Relaxed structures from a DFT study of interstitial Se inside the layer in free-standing monolayer WSe2 (2H) under 2% biaxial compression

They can include metastable forms and reference structures, such as a clean host or a free molecule. Learned potentials proposed many of the starting structures, and made any amorphous part.

A slab (Se73W36), relaxed in r2SCAN+rVV10:
109
Lattice="19.3992 0 0 -9.6996 16.8002 0 0 0 19" pbc="T T F"
Se 8.084 15.866 6.731
Se 0.004 1.869 8.869
Se 3.233 1.866 8.879
Se 6.467 1.868 8.875
Se 9.7 1.868 8.874
Se 12.934 1.866 8.879
Se 16.163 1.869 8.869
Se -1.616 4.662 8.877
Se 1.619 4.667 8.874
Se 4.851 4.666 8.874
Se 8.084 4.667 8.875
Se 11.316 4.666 8.875
Se 14.548 4.667 8.873
Se -3.233 7.466 8.871
Se 0 7.466 8.871
Se 3.234 7.466 8.874
Se 6.468 7.467 8.874
Se 9.699 7.467 8.875
Se 12.932 7.467 8.874
Se -4.85 10.267 8.871
Se -1.616 10.267 8.871
Se 1.617 10.267 8.87
Se 4.85 10.265 8.873
Se 8.083 10.268 8.88
Se 11.316 10.265 8.874
Se -6.47 13.069 8.878
Se -3.233 13.067 8.871
Se 0.001 13.067 8.87
Se 3.238 13.069 8.877
Se 6.466 13.062 8.869
Se 9.701 13.062 8.87
Se -8.078 15.868 8.87
Se -4.848 15.868 8.874
Se -1.616 15.868 8.874
Se 1.616 15.868 8.873
Se 4.846 15.869 8.869
Se 8.083 15.866 8.971
W 0.043 0.024 10.575
W 6.468 0.001 10.563
W 9.7 0.001 10.563
W 16.123 0.025 10.575
W 1.612 2.804 10.566
W 4.852 2.801 10.565
W 8.084 2.8 10.564
W 11.316 2.801 10.565
W 14.555 2.804 10.566
W 17.783 2.791 10.566
W -3.236 5.601 10.562
W 0.003 5.601 10.562
W 3.235 5.6 10.563
W 6.467 5.601 10.564
W 9.7 5.601 10.564
W 12.932 5.6 10.563
W -4.848 8.401 10.561
W -1.616 8.399 10.56
W 1.616 8.401 10.561
W 4.851 8.4 10.563
W 8.083 8.399 10.565
W 11.316 8.4 10.564
W -6.466 11.197 10.562
W -3.233 11.201 10.56
W 0.001 11.201 10.56
W 3.234 11.197 10.561
W 6.46 11.203 10.566
W 9.706 11.203 10.567
W 8.084 13.95 10.575
W -4.847 14.002 10.562
W -1.616 13.999 10.561
W 1.615 14.002 10.561
W 4.858 14.005 10.566
W 11.309 14.004 10.567
W -6.465 16.794 10.566
W 3.233 16.794 10.566
Se -1.616 4.667 12.248
Se -1.616 10.267 12.248
Se -6.465 13.067 12.249
Se 3.233 13.067 12.247
Se 8.083 15.866 12.222
Se 0.003 1.879 12.268
Se 3.234 1.867 12.252
Se 6.468 1.867 12.254
Se 9.7 1.867 12.254
Se 12.934 1.866 12.252
Se 16.164 1.879 12.268
Se 1.618 4.671 12.254
Se 4.851 4.667 12.254
Se 8.084 4.667 12.253
Se 11.316 4.667 12.254
Se 14.549 4.671 12.254
Se -3.232 7.467 12.251
Se 0 7.468 12.25
Se 3.232 7.467 12.251
Se 6.466 7.467 12.254
Se 9.7 7.467 12.254
Se 12.934 7.467 12.251
Se -4.848 10.267 12.251
Se 1.616 10.267 12.25
Se 4.846 10.264 12.254
Se 8.083 10.267 12.252
Se 11.32 10.264 12.254
Se -3.232 13.066 12.251
Se 0 13.066 12.25
Se 6.457 13.058 12.268
Se 9.71 13.058 12.269
Se -8.07 15.863 12.269
Se -4.845 15.866 12.254
Se -1.616 15.866 12.251
Se 1.613 15.866 12.253
Se 4.839 15.863 12.268

A slab (Se73W36), relaxed in HSE06:
109
Lattice="19.3288 0 0 -9.6644 16.7392 0 0 0 19" pbc="T T F"
Se 8.053 15.808 6.729
Se 0.005 1.864 8.881
Se 3.222 1.859 8.892
Se 6.443 1.861 8.888
Se 9.665 1.86 8.888
Se 12.886 1.86 8.89
Se 16.104 1.864 8.879
Se -1.61 4.646 8.889
Se 4.834 4.649 8.888
Se 8.054 4.65 8.889
Se 11.275 4.649 8.888
Se 1.613 4.65 8.887
Se 14.496 4.652 8.885
Se -3.221 7.44 8.884
Se 0.001 7.439 8.885
Se 3.223 7.439 8.887
Se 6.445 7.439 8.888
Se 9.664 7.439 8.888
Se 12.886 7.44 8.887
Se -4.832 10.23 8.885
Se -1.61 10.229 8.885
Se 1.611 10.229 8.884
Se 4.833 10.227 8.886
Se 8.055 10.23 8.892
Se 11.276 10.227 8.887
Se -6.445 13.021 8.89
Se -3.222 13.02 8.885
Se 0 13.019 8.884
Se 3.224 13.02 8.889
Se 6.442 13.013 8.88
Se 9.667 13.014 8.881
Se -8.047 15.81 8.882
Se -4.83 15.81 8.887
Se -1.611 15.81 8.887
Se 1.609 15.81 8.886
Se 4.827 15.811 8.879
Se 8.054 15.809 8.973
W 0.039 0.022 10.58
W 6.444 0.001 10.574
W 9.664 0 10.573
W 16.068 0.023 10.578
W 1.606 2.793 10.575
W 4.834 2.79 10.575
W 8.054 2.789 10.574
W 11.274 2.79 10.574
W 14.501 2.794 10.573
W 17.719 2.782 10.573
W -3.223 5.581 10.571
W 0.003 5.581 10.572
W 3.223 5.579 10.573
W 6.443 5.58 10.574
W 9.665 5.58 10.574
W 12.886 5.58 10.573
W -4.831 8.37 10.571
W -1.61 8.369 10.57
W 1.611 8.37 10.571
W 4.833 8.369 10.573
W 8.054 8.368 10.575
W 11.275 8.369 10.573
W -6.442 11.157 10.572
W -3.221 11.16 10.571
W 0.001 11.159 10.57
W 3.222 11.156 10.571
W 6.438 11.161 10.574
W 9.671 11.161 10.575
W -1.61 13.948 10.571
W 8.054 13.904 10.579
W -4.829 13.951 10.572
W 1.609 13.95 10.571
W 4.839 13.953 10.572
W 11.269 13.953 10.575
W -6.441 16.733 10.575
W 3.221 16.733 10.574
Se 8.053 15.809 12.226
Se 0.002 1.87 12.271
Se 3.221 1.859 12.258
Se 6.444 1.86 12.26
Se 9.665 1.859 12.26
Se 12.887 1.859 12.256
Se 16.105 1.871 12.27
Se -1.61 4.649 12.253
Se 8.054 4.65 12.26
Se 11.276 4.65 12.26
Se 1.612 4.653 12.26
Se 4.833 4.65 12.26
Se 14.496 4.653 12.258
Se -3.22 7.44 12.257
Se 0 7.44 12.257
Se 3.221 7.44 12.257
Se 6.443 7.439 12.26
Se 9.665 7.439 12.26
Se 12.888 7.44 12.257
Se -4.83 10.229 12.257
Se -1.61 10.229 12.255
Se 1.611 10.229 12.257
Se 4.83 10.227 12.259
Se 8.054 10.231 12.257
Se 11.279 10.227 12.26
Se -6.442 13.019 12.255
Se -3.22 13.018 12.257
Se 0 13.018 12.257
Se 3.222 13.019 12.253
Se 6.435 13.012 12.269
Se 9.673 13.012 12.271
Se -8.043 15.806 12.271
Se -4.828 15.809 12.26
Se -1.61 15.808 12.258
Se 1.608 15.808 12.259
Se 4.822 15.805 12.269

A slab (Se73W36, net moment 2 μB), relaxed in HSE06:
109
Lattice="19.3288 0 0 -9.6644 16.7392 0 0 0 19" pbc="T T F"
Se 0.403 1.78 7.327
Se 15.705 1.78 7.327
Se 8.054 15.62 7.532
Se -7.875 15.672 7.553
Se 4.654 15.672 7.552
Se 3.275 1.882 7.734
Se 12.833 1.883 7.733
Se 8.054 10.185 7.748
Se 6.402 12.934 7.664
Se 9.706 12.934 7.664
Se -6.381 12.95 7.724
Se 3.16 12.95 7.724
Se -4.767 15.791 7.722
Se 1.546 15.791 7.722
Se 6.459 1.869 7.763
Se 9.649 1.869 7.762
Se 4.818 4.672 7.8
Se 8.054 4.657 7.792
Se 11.29 4.672 7.8
Se 3.203 7.441 7.826
Se 6.435 7.426 7.791
Se 9.673 7.426 7.791
Se 12.905 7.441 7.826
Se -4.804 10.206 7.801
Se -1.61 10.207 7.838
Se 1.584 10.206 7.801
Se 4.809 10.185 7.763
Se 11.299 10.185 7.763
Se -3.199 12.991 7.77
Se -0.022 12.991 7.77
Se -1.61 15.799 7.757
Se 1.555 4.739 7.867
Se 14.553 4.739 7.867
Se -3.205 7.446 7.905
Se -0.016 7.446 7.905
Se -1.61 4.664 7.995
Se 17.718 1.377 8.653
W -9.422 16.633 9.192
W 6.201 16.633 9.192
W -8.021 13.915 9.348
W 4.8 13.915 9.348
W 8.054 13.87 9.296
W 6.457 0.001 9.44
W 9.651 0.001 9.439
W 1.621 2.797 9.418
W 14.487 2.797 9.417
W 6.434 11.14 9.413
W 9.674 11.14 9.413
W -4.816 13.942 9.425
W 1.595 13.942 9.425
W -6.421 16.699 9.364
W 3.2 16.699 9.364
W 4.854 2.786 9.455
W 8.054 2.788 9.464
W 11.254 2.786 9.455
W 3.225 5.592 9.517
W 6.444 5.577 9.482
W 9.664 5.577 9.482
W 12.883 5.592 9.517
W -4.847 8.403 9.533
W 1.626 8.403 9.533
W 4.836 8.363 9.485
W 8.054 8.358 9.465
W 11.272 8.363 9.485
W -6.435 11.143 9.453
W 3.214 11.143 9.453
W -3.221 11.171 9.497
W 0 11.171 9.497
W -1.61 13.95 9.457
W -1.61 8.409 9.583
W -3.211 5.652 9.659
W -0.01 5.653 9.659
W -1.61 3.29 10.005
Se 8.054 15.851 10.817
Se 6.456 13.044 11.039
Se 9.652 13.044 11.039
Se -8.038 15.765 11.047
Se 4.817 15.765 11.046
Se 0.089 1.751 11.09
Se 3.219 1.824 11.08
Se 6.444 1.847 11.144
Se 9.664 1.847 11.144
Se 12.889 1.823 11.08
Se 16.02 1.751 11.09
Se 4.849 10.247 11.14
Se 8.054 10.246 11.114
Se 11.259 10.247 11.14
Se -6.455 13.029 11.095
Se 3.234 13.029 11.095
Se -4.841 15.811 11.099
Se -1.61 15.815 11.136
Se 1.62 15.811 11.098
Se 1.656 4.602 11.205
Se 4.847 4.627 11.17
Se 8.054 4.639 11.162
Se 11.261 4.627 11.17
Se 14.452 4.602 11.205
Se 6.453 7.439 11.166
Se 9.655 7.439 11.166
Se 3.248 7.452 11.203
Se 12.86 7.452 11.203
Se -4.853 10.28 11.189
Se -1.61 10.3 11.217
Se 1.632 10.28 11.189
Se -3.23 13.052 11.151
Se 0.009 13.052 11.151
Se -3.27 7.558 11.277
Se 0.049 7.558 11.277
Se -1.611 5.038 11.673

A slab (Se73W36, charge -1, net moment 1 μB), relaxed in HSE06:
109
Lattice="19.3288 0 0 -9.6644 16.7392 0 0 0 19" pbc="T T F"
Se -8.065 15.826 6.588
Se -0.015 1.86 8.996
Se 3.206 1.859 8.996
Se 6.427 1.868 9.001
Se 9.649 1.869 9.001
Se 12.873 1.869 9.001
Se 16.094 1.868 9.001
Se 1.596 4.65 9
Se -1.623 4.655 9
Se 4.815 4.654 9
Se 8.038 4.657 9.001
Se 11.261 4.659 9.002
Se 14.483 4.658 9.001
Se -3.237 7.449 9.001
Se -0.015 7.447 8.999
Se 3.207 7.446 8.999
Se 6.429 7.448 9.001
Se 9.65 7.45 9.001
Se 12.871 7.45 9.001
Se -4.849 10.243 9
Se -1.627 10.24 8.999
Se 1.596 10.239 8.999
Se 4.819 10.239 8.999
Se 8.041 10.242 9
Se 11.26 10.24 9.001
Se -6.466 13.033 8.996
Se -3.244 13.033 9
Se -0.016 13.029 8.999
Se 3.209 13.029 8.999
Se 6.436 13.033 9
Se 9.658 13.034 8.996
Se -8.068 15.819 8.966
Se -4.855 15.823 8.996
Se -1.63 15.818 9
Se 1.597 15.819 9.001
Se 4.823 15.818 9
Se 8.047 15.823 8.996
W 6.429 0.012 10.687
W 9.648 0.008 10.686
W 12.874 0.008 10.686
W 16.092 0.012 10.687
W 1.596 2.792 10.685
W 4.82 2.798 10.687
W 8.039 2.798 10.687
W 11.261 2.798 10.686
W 14.483 2.799 10.687
W 17.701 2.799 10.687
W -0.013 5.587 10.685
W 3.205 5.587 10.684
W 6.426 5.587 10.686
W 9.649 5.589 10.686
W 12.872 5.589 10.686
W 16.095 5.588 10.686
W -1.625 8.379 10.684
W 1.596 8.378 10.683
W 4.817 8.379 10.684
W 8.039 8.38 10.686
W 11.26 8.379 10.687
W 14.482 8.381 10.686
W -3.237 11.171 10.684
W -0.015 11.169 10.684
W 3.207 11.168 10.684
W 6.429 11.171 10.685
W 9.651 11.166 10.687
W 12.87 11.166 10.687
W -8.068 13.99 10.689
W -4.853 13.962 10.685
W -1.627 13.958 10.685
W 1.596 13.958 10.684
W 4.82 13.958 10.685
W 8.045 13.962 10.685
W -9.652 16.733 10.689
W -6.484 16.733 10.689
Se -0.013 1.862 12.371
Se 3.206 1.862 12.371
Se 6.428 1.869 12.372
Se 9.65 1.868 12.371
Se 12.872 1.868 12.371
Se 16.093 1.869 12.372
Se -1.623 4.658 12.371
Se 1.596 4.653 12.369
Se 4.815 4.657 12.371
Se 8.038 4.659 12.37
Se 11.261 4.659 12.37
Se 14.483 4.659 12.371
Se -3.235 7.45 12.369
Se -0.014 7.448 12.369
Se 3.206 7.448 12.368
Se 6.428 7.449 12.369
Se 9.649 7.449 12.371
Se 12.872 7.45 12.371
Se -4.847 10.242 12.371
Se -1.626 10.24 12.368
Se 1.596 10.239 12.368
Se 4.818 10.239 12.369
Se 8.039 10.241 12.371
Se 11.26 10.239 12.372
Se -6.463 13.033 12.371
Se -3.241 13.032 12.369
Se -0.015 13.028 12.369
Se 3.208 13.028 12.369
Se 6.434 13.031 12.369
Se 9.655 13.033 12.371
Se -8.068 15.818 12.412
Se -4.853 15.82 12.371
Se -1.627 15.817 12.371
Se 1.596 15.818 12.369
Se 4.82 15.817 12.371
Se 8.045 15.821 12.371

A slab (Se73W36, charge -2, net moment 2 μB), relaxed in HSE06:
109
Lattice="19.3288 0 0 -9.6644 16.7392 0 0 0 19" pbc="T T F"
Se -7.282 15.713 7.363
Se 7.283 15.715 7.365
Se 9.664 12.775 7.613
Se -6.185 12.866 7.686
Se 6.186 12.867 7.687
Se 7.995 10.119 7.836
Se 11.334 10.119 7.835
Se -4.742 10.155 7.939
Se 4.743 10.156 7.939
Se -4.608 15.834 7.941
Se 4.609 15.835 7.942
Se 0 1.965 7.956
Se 3.236 1.962 7.998
Se 16.093 1.963 7.998
Se 4.843 4.659 8.048
Se 14.486 4.659 8.048
Se -3.196 7.425 8.021
Se 0 7.436 8.044
Se 3.197 7.425 8.021
Se 6.418 7.389 7.998
Se 9.664 7.383 7.989
Se 12.911 7.389 7.998
Se -1.575 10.205 8.015
Se 1.576 10.205 8.015
Se -3.101 12.997 7.969
Se 0 13.011 8.047
Se 3.102 12.997 7.969
Se 6.479 1.873 8.077
Se 9.665 1.861 8.109
Se 12.85 1.873 8.077
Se 8.058 4.629 8.068
Se 11.271 4.629 8.068
Se -1.614 4.688 8.055
Se 1.614 4.688 8.054
Se 9.665 15.407 8.138
Se -1.551 15.816 8.064
Se 1.552 15.816 8.065
W -7.811 13.894 9.187
W 7.812 13.894 9.188
W 9.665 11.079 9.423
W 3.338 -0.001 9.515
W 15.991 0 9.516
W -6.41 11.141 9.513
W 6.41 11.141 9.513
W 8.041 8.366 9.632
W 11.288 8.366 9.632
W -4.79 13.912 9.552
W 4.791 13.913 9.552
W -1.579 2.83 9.73
W 1.579 2.83 9.73
W 4.84 2.807 9.729
W 14.489 2.807 9.729
W 0 5.606 9.746
W 3.238 5.605 9.73
W 6.447 5.582 9.734
W 9.664 5.582 9.734
W 12.882 5.582 9.735
W 16.091 5.605 9.731
W -4.822 8.357 9.679
W -1.609 8.371 9.723
W 1.609 8.371 9.723
W 4.822 8.357 9.679
W -3.199 11.146 9.663
W 0 11.146 9.723
W 3.199 11.146 9.663
W -1.587 13.946 9.734
W 1.587 13.946 9.734
W 0.002 0.403 9.828
W 8.058 2.799 9.781
W 11.271 2.799 9.781
W -3.144 16.731 9.75
W 0 16.733 9.791
W 3.144 16.731 9.75
Se 9.665 13.154 10.814
Se -8.011 15.724 11.032
Se 8.013 15.725 11.031
Se -6.512 13.036 11.145
Se 6.513 13.037 11.145
Se 8.082 10.311 11.208
Se 11.247 10.311 11.208
Se 3.21 1.783 11.33
Se 16.119 1.783 11.33
Se 9.664 7.502 11.347
Se -4.878 10.264 11.301
Se 4.879 10.264 11.301
Se -3.271 13.012 11.34
Se 3.272 13.012 11.34
Se -4.852 15.767 11.289
Se 4.853 15.768 11.289
Se 6.425 1.857 11.441
Se 12.904 1.857 11.441
Se -1.635 4.684 11.417
Se 1.635 4.684 11.417
Se 4.834 4.656 11.424
Se 8.055 4.681 11.44
Se 11.273 4.681 11.441
Se 14.495 4.657 11.424
Se -3.239 7.467 11.406
Se 0 7.461 11.424
Se 3.24 7.467 11.406
Se 6.46 7.483 11.371
Se 12.869 7.483 11.371
Se -1.631 10.238 11.397
Se 1.632 10.238 11.397
Se 0 12.995 11.425
Se 9.664 1.867 11.474
Se -1.606 15.779 11.465
Se 1.607 15.779 11.466
Se -0.001 2.066 11.637

A slab (Se73W36, charge +2), relaxed in rev-vdW-DF2:
109
Lattice="19.4298 0 0 -9.7149 16.8267 0 0 0 19" pbc="T T F"
Se -7.762 15.699 7.414
Se -1.632 4.888 7.684
Se 4.665 15.796 7.684
Se 3.215 1.855 7.842
Se 6.489 1.873 7.778
Se 9.718 1.876 7.792
Se 12.964 1.861 7.794
Se 0.014 2.073 7.774
Se 4.866 4.671 7.8
Se 8.103 4.674 7.792
Se 11.341 4.67 7.795
Se 14.585 4.669 7.794
Se 1.627 4.774 7.764
Se -3.257 7.532 7.786
Se 3.255 7.496 7.789
Se 6.489 7.471 7.786
Se 9.719 7.472 7.792
Se 12.949 7.472 7.792
Se 0.014 7.552 7.785
Se -4.842 10.273 7.783
Se -1.615 10.296 7.785
Se 1.613 10.286 7.78
Se 4.851 10.259 7.789
Se 8.102 10.277 7.799
Se 11.337 10.271 7.778
Se -6.402 13.013 7.791
Se 3.182 13.038 7.785
Se 6.394 13.031 7.764
Se -3.203 13.067 7.775
Se -0.009 13.078 7.785
Se 9.716 13.115 7.841
Se 7.927 15.778 7.774
Se -4.756 15.865 7.791
Se -1.603 15.884 7.783
Se 1.563 15.881 7.786
Se 16.286 1.815 7.889
W 6.53 0.017 9.5
W 9.698 0.002 9.501
W 18.155 0.736 9.5
W 4.883 2.79 9.501
W 8.097 2.805 9.501
W 11.343 2.797 9.5
W 14.578 2.801 9.5
W 1.651 2.966 9.501
W -1.573 3.24 9.5
W 3.244 5.634 9.501
W 6.486 5.61 9.501
W 9.721 5.605 9.501
W 12.964 5.604 9.5
W -3.244 5.676 9.5
W 0 5.699 9.501
W -1.623 8.444 9.5
W 1.636 8.442 9.501
W 4.874 8.404 9.501
W 8.1 8.404 9.501
W 11.334 8.412 9.5
W 14.562 8.427 9.5
W -3.229 11.217 9.5
W 0.001 11.217 9.501
W 3.221 11.189 9.501
W 6.458 11.2 9.501
W 9.74 11.203 9.5
W 12.966 11.163 9.5
W 7.972 13.913 9.5
W -7.949 14.02 9.5
W -4.797 13.987 9.5
W -1.613 14.015 9.501
W 1.59 14.01 9.501
W 4.779 13.977 9.5
Se -8.866 16.337 9.5
W 6.122 16.568 9.5
W -6.402 16.7 9.5
W 3.177 16.798 9.5
Se 16.286 1.815 11.111
Se 3.215 1.855 11.159
Se 6.489 1.873 11.223
Se 9.718 1.876 11.209
Se 12.964 1.862 11.206
Se 0.014 2.072 11.227
Se 4.866 4.671 11.202
Se 8.103 4.674 11.209
Se 11.341 4.67 11.206
Se 14.585 4.669 11.206
Se 1.626 4.774 11.237
Se -3.257 7.532 11.215
Se 3.255 7.496 11.212
Se 6.489 7.472 11.215
Se 9.719 7.472 11.209
Se 12.949 7.472 11.209
Se 0.014 7.552 11.216
Se -4.842 10.273 11.218
Se -1.615 10.296 11.216
Se 1.613 10.286 11.221
Se 4.851 10.26 11.212
Se 8.103 10.277 11.202
Se 11.337 10.271 11.223
Se -6.403 13.013 11.209
Se 3.182 13.039 11.216
Se 6.394 13.031 11.237
Se -3.203 13.067 11.225
Se -0.009 13.078 11.216
Se 9.716 13.115 11.159
Se 7.928 15.778 11.227
Se -4.756 15.865 11.209
Se -1.603 15.884 11.218
Se 1.563 15.882 11.215
Se -1.633 4.888 11.317
Se 4.666 15.797 11.317
Se -7.762 15.699 11.586

A slab (Se73W36, charge +1, net moment 1 μB), relaxed in rev-vdW-DF2:
109
Lattice="19.4298 0 0 -9.7149 16.8267 0 0 0 19" pbc="T T F"
Se -7.772 15.704 7.386
Se -1.629 4.89 7.688
Se 4.664 15.792 7.688
Se 3.225 1.847 7.835
Se 6.489 1.875 7.783
Se 9.721 1.873 7.793
Se 12.968 1.857 7.796
Se 0.018 2.071 7.777
Se 4.864 4.671 7.798
Se 8.104 4.673 7.793
Se 11.344 4.668 7.798
Se 14.59 4.666 7.796
Se 1.631 4.769 7.762
Se -3.255 7.535 7.787
Se 3.254 7.496 7.79
Se 6.489 7.471 7.789
Se 9.72 7.472 7.793
Se 12.953 7.471 7.793
Se 0.016 7.552 7.786
Se -4.843 10.275 7.781
Se -1.617 10.297 7.786
Se 1.611 10.287 7.781
Se 4.85 10.26 7.79
Se 8.101 10.279 7.798
Se 11.335 10.27 7.784
Se -6.409 13.017 7.794
Se 3.182 13.036 7.786
Se 6.4 13.029 7.763
Se -3.208 13.069 7.778
Se -0.012 13.077 7.786
Se 9.726 13.111 7.835
Se 7.928 15.775 7.777
Se -4.763 15.868 7.794
Se -1.606 15.883 7.781
Se 1.562 15.877 7.787
Se 16.29 1.812 7.891
W 6.531 0.013 9.5
W 9.696 -0.002 9.5
W 18.163 0.731 9.5
W 4.882 2.796 9.5
W 8.103 2.805 9.5
W 11.346 2.794 9.5
W 14.585 2.796 9.5
W 1.659 2.961 9.5
W -1.568 3.233 9.5
W 3.244 5.636 9.5
W 6.486 5.608 9.501
W 9.722 5.604 9.501
W 12.968 5.603 9.5
W -3.239 5.68 9.5
W 0.003 5.701 9.5
W -4.866 8.43 9.5
W -1.621 8.447 9.501
W 1.636 8.444 9.501
W 4.872 8.405 9.501
W 8.101 8.406 9.501
W 11.337 8.407 9.501
W -3.231 11.216 9.501
W -0.001 11.218 9.501
W 3.22 11.188 9.501
W 6.455 11.199 9.501
W 9.734 11.201 9.501
W 12.969 11.164 9.501
W 7.979 13.91 9.5
W -7.957 14.025 9.5
W -4.801 13.989 9.501
W -1.615 14.016 9.501
W 1.589 14.006 9.501
W 4.778 13.973 9.5
Se -8.861 16.332 9.498
W 6.129 16.567 9.5
W -6.411 16.705 9.5
W 3.175 16.792 9.5
Se 16.291 1.812 11.109
Se 3.224 1.847 11.165
Se 6.489 1.875 11.217
Se 9.721 1.873 11.208
Se 12.968 1.857 11.204
Se 0.018 2.071 11.223
Se 4.864 4.671 11.203
Se 8.104 4.673 11.208
Se 11.344 4.668 11.203
Se 14.591 4.666 11.204
Se 1.631 4.768 11.238
Se -3.255 7.534 11.214
Se 3.254 7.496 11.211
Se 6.489 7.471 11.212
Se 9.72 7.472 11.208
Se 12.953 7.471 11.208
Se 0.016 7.551 11.215
Se -4.844 10.275 11.22
Se -1.617 10.297 11.215
Se 1.611 10.287 11.22
Se 4.85 10.26 11.211
Se 8.101 10.279 11.203
Se 11.335 10.27 11.218
Se -6.409 13.017 11.207
Se 3.182 13.037 11.215
Se 6.4 13.03 11.238
Se -3.208 13.069 11.223
Se -0.012 13.077 11.215
Se 9.726 13.111 11.166
Se 7.929 15.775 11.223
Se -4.763 15.868 11.207
Se -1.606 15.883 11.22
Se 1.562 15.877 11.214
Se -1.629 4.89 11.312
Se 4.664 15.792 11.313
Se -7.772 15.705 11.614

A slab (Se73W36), relaxed in rev-vdW-DF2:
109
Lattice="19.4298 0 0 -9.7149 16.8267 0 0 0 19" pbc="T T F"
Se -7.8 15.724 7.345
Se -1.625 4.893 7.69
Se 4.667 15.788 7.69
Se 3.239 1.845 7.826
Se 6.492 1.879 7.787
Se 9.726 1.871 7.792
Se 12.975 1.854 7.798
Se 0.025 2.071 7.78
Se 4.864 4.674 7.795
Se 8.107 4.672 7.793
Se 11.349 4.666 7.799
Se 14.598 4.665 7.798
Se 1.638 4.764 7.761
Se -3.252 7.539 7.788
Se 3.254 7.497 7.79
Se 6.49 7.471 7.791
Se 9.722 7.471 7.793
Se 12.958 7.47 7.792
Se 0.018 7.551 7.787
Se -4.846 10.281 7.778
Se -1.619 10.301 7.786
Se 1.61 10.289 7.781
Se 4.85 10.261 7.79
Se 8.1 10.277 7.795
Se 11.334 10.266 7.788
Se -6.425 13.027 7.797
Se 3.185 13.037 7.787
Se 6.41 13.028 7.762
Se -3.217 13.076 7.781
Se -0.015 13.079 7.786
Se 9.737 13.099 7.825
Se 7.937 15.771 7.781
Se -4.776 15.877 7.795
Se -1.611 15.884 7.778
Se 1.562 15.875 7.788
Se 16.298 1.809 7.892
W 6.531 0.013 9.5
W 18.174 0.727 9.499
W 4.885 2.805 9.5
W 8.111 2.805 9.5
W 11.352 2.791 9.5
W 14.595 2.792 9.5
W 1.669 2.955 9.5
W -1.563 3.23 9.5
W 3.245 5.639 9.5
W 6.487 5.607 9.5
W 9.725 5.603 9.5
W 12.975 5.602 9.5
W -3.232 5.685 9.5
W 0.009 5.701 9.5
W -4.865 8.436 9.5
W 1.637 8.446 9.5
W 4.872 8.406 9.5
W 8.103 8.406 9.5
W 11.341 8.401 9.5
W -1.619 8.451 9.5
W -3.235 11.219 9.5
W -0.004 11.221 9.5
W 3.219 11.187 9.5
W 6.455 11.198 9.5
W 9.728 11.194 9.5
W 12.97 11.165 9.5
W 7.993 13.905 9.5
W -7.978 14.033 9.5
W -4.812 13.997 9.5
W -1.618 14.019 9.5
W 1.588 14.004 9.5
W 4.784 13.97 9.5
Se -8.849 16.333 9.499
W 6.139 16.566 9.5
W -6.422 16.718 9.5
W -0.022 16.823 9.5
W 3.178 16.784 9.5
Se 16.298 1.809 11.107
Se 3.238 1.845 11.174
Se 6.492 1.879 11.212
Se 9.726 1.871 11.207
Se 12.975 1.854 11.202
Se 0.025 2.071 11.219
Se 4.864 4.674 11.204
Se 8.107 4.673 11.206
Se 11.349 4.666 11.2
Se 14.598 4.665 11.202
Se 1.638 4.764 11.238
Se -3.252 7.539 11.212
Se 3.254 7.497 11.209
Se 6.49 7.471 11.209
Se 9.722 7.471 11.206
Se 12.958 7.469 11.207
Se 0.018 7.552 11.212
Se -4.846 10.281 11.222
Se -1.619 10.301 11.214
Se 1.61 10.289 11.219
Se 4.85 10.261 11.209
Se 8.099 10.278 11.205
Se 11.334 10.266 11.212
Se -6.425 13.027 11.203
Se 3.185 13.037 11.212
Se 6.41 13.028 11.237
Se -3.217 13.076 11.219
Se -0.015 13.079 11.214
Se 9.737 13.099 11.175
Se 7.937 15.771 11.218
Se -4.777 15.878 11.205
Se -1.61 15.884 11.221
Se 1.562 15.875 11.212
Se -1.624 4.893 11.31
Se 4.668 15.788 11.31
Se -7.8 15.723 11.655
